Relaxed structures from a DFT study of the recoil ejection of F from the surface of initially bare W(110), then modified (added F: 3.5 per nm²)

They can include metastable forms, forms that only their symmetry keeps from distorting, and reference structures, such as a clean host or a free molecule. Many lattices were held, and may come from another functional. Learned potentials proposed many of the starting structures, and made any amorphous part.

A slab (3 F and 60 W atoms), relaxed in r2SCAN with the first 24 atoms held:
63
Lattice="10.4849 0 0 -3.8127 8.0879 0 0 0 24.5" pbc="T T F"
W 1.43 0.674 2
W 6.672 0.674 2
W -0.953 2.022 2
W 4.289 2.022 2
W 1.906 3.37 2
W 7.149 3.37 2
W -0.477 4.718 2
W 4.766 4.718 2
W -2.86 6.066 2
W 2.383 6.066 2
W 0 7.414 2
W 5.242 7.414 2
W 0 0 4.235
W 5.242 0 4.235
W 2.86 1.348 4.235
W 8.102 1.348 4.235
W 0.477 2.696 4.235
W 5.719 2.696 4.235
W -1.906 4.044 4.235
W 3.336 4.044 4.235
W 0.953 5.392 4.235
W 6.196 5.392 4.235
W -1.43 6.74 4.235
W 3.813 6.74 4.235
W 1.434 0.681 6.465
W 6.668 0.667 6.465
W 4.286 2.021 6.477
W 9.528 2.025 6.453
W 1.904 3.374 6.48
W 7.145 3.369 6.457
W -0.47 4.725 6.467
W 4.759 4.711 6.467
W -2.856 6.067 6.457
W 2.385 6.062 6.48
W 0.003 7.415 6.477
W 5.246 7.411 6.453
W 0 0.012 8.676
W 5.239 0.001 8.716
W 2.863 1.347 8.716
W 8.101 1.336 8.675
W 0.467 2.698 8.699
W 5.709 2.692 8.706
W 3.338 4.036 8.745
W 8.575 4.032 8.682
W 0.951 5.4 8.745
W 6.199 5.403 8.682
W -1.42 6.744 8.706
W 3.822 6.738 8.699
W 1.417 0.681 10.836
W 6.685 0.667 10.836
W 9.528 2.023 10.828
W 7.208 3.361 10.786
W 7.566 6.075 10.786
W 5.246 7.413 10.828
W 4.329 1.966 10.909
W 1.825 3.33 10.877
W -0.533 4.704 10.878
W 4.822 4.733 10.878
W 2.464 6.106 10.877
W -0.039 7.471 10.909
F 2.146 4.718 12.449
F 4.447 3.421 12.475
F -0.154 6.017 12.475
